Relaxed structures: RaAlO6I

In RaAlO6I, every Al atom was replaced by Ga or In. Each began in the structure of RaAlO6I, and the atoms and the lattice relaxed within its symmetry.

RaAlO6I (P312), relaxed in LDA (VASP):
{"group": "P312", "cell": {"a": 5.052, "c": 5.89}, "sites": [["Al", "1d", "1/3", "2/3", 0.5], ["I", "1f", "2/3", "1/3", 0.5], ["O", "6l", 0.3895, 0.0024, 0.6822], ["Ra", "1a", 0, 0, 0]]}

RaAlO6I (P312), relaxed in r2SCAN+D4 (our DFT code):
{"group": "P312", "cell": {"a": 5.069, "c": 5.995}, "sites": [["Al", "1d", "1/3", "2/3", 0.5], ["I", "1f", "2/3", "1/3", 0.5], ["O", "6l", 0.3904, 0.0043, 0.6786], ["Ra", "1a", 0, 0, 0]]}

RaGaO6I (P312), relaxed in PBEsol (our DFT code):
{"group": "P312", "cell": {"a": 5.189, "c": 5.934}, "sites": [["Ga", "1d", "1/3", "2/3", 0.5], ["I", "1f", "2/3", "1/3", 0.5], ["O", "6l", 0.393, 0.0134, 0.6851], ["Ra", "1a", 0, 0, 0]]}

RaGaO6I (P312), relaxed in r2SCAN+D4 (our DFT code):
{"group": "P312", "cell": {"a": 5.168, "c": 5.971}, "sites": [["Ga", "1d", "1/3", "2/3", 0.5], ["I", "1f", "2/3", "1/3", 0.5], ["O", "6l", 0.3936, 0.0142, 0.6822], ["Ra", "1a", 0, 0, 0]]}

RaInO6I (P312), relaxed in PBEsol (our DFT code):
{"group": "P312", "cell": {"a": 5.46, "c": 5.807}, "sites": [["I", "1f", "2/3", "1/3", 0.5], ["In", "1d", "1/3", "2/3", 0.5], ["O", "6l", 0.3986, 0.0364, 0.6911], ["Ra", "1a", 0, 0, 0]]}

RaInO6I (P312), relaxed in LDA (VASP):
{"group": "P312", "cell": {"a": 5.42, "c": 5.726}, "sites": [["I", "1f", "2/3", "1/3", 0.5], ["In", "1d", "1/3", "2/3", 0.5], ["O", "6l", 0.3981, 0.0359, 0.6924], ["Ra", "1a", 0, 0, 0]]}

RaInO6I (P312), relaxed in r2SCAN+D4 (our DFT code):
{"group": "P312", "cell": {"a": 5.448, "c": 5.836}, "sites": [["I", "1f", "2/3", "1/3", 0.5], ["In", "1d", "1/3", "2/3", 0.5], ["O", "6l", 0.3998, 0.0375, 0.6884], ["Ra", "1a", 0, 0, 0]]}

RaInO6I (P312), held on the lattice of RaAlO6I, relaxed in r2SCAN (our DFT code):
{"group": "P312", "cell": {"a": 5.079, "c": 6.014}, "sites": [["I", "1f", "2/3", "1/3", 0.5], ["In", "1d", "1/3", "2/3", 0.5], ["O", "6l", 0.3821, 0.0345, 0.6866], ["Ra", "1a", 0, 0, 0]]}

RaInO6I (P312), held on the lattice of RaAlO6I, relaxed in PBEsol (our DFT code):
{"group": "P312", "cell": {"a": 5.091, "c": 5.955}, "sites": [["I", "1f", "2/3", "1/3", 0.5], ["In", "1d", "1/3", "2/3", 0.5], ["O", "6l", 0.3817, 0.0334, 0.6903], ["Ra", "1a", 0, 0, 0]]}

RaInO6I (P312), held on the lattice of RaAlO6I, relaxed in r2SCAN+D4 (our DFT code):
{"group": "P312", "cell": {"a": 5.07, "c": 5.995}, "sites": [["I", "1f", "2/3", "1/3", 0.5], ["In", "1d", "1/3", "2/3", 0.5], ["O", "6l", 0.3819, 0.0344, 0.6872], ["Ra", "1a", 0, 0, 0]]}
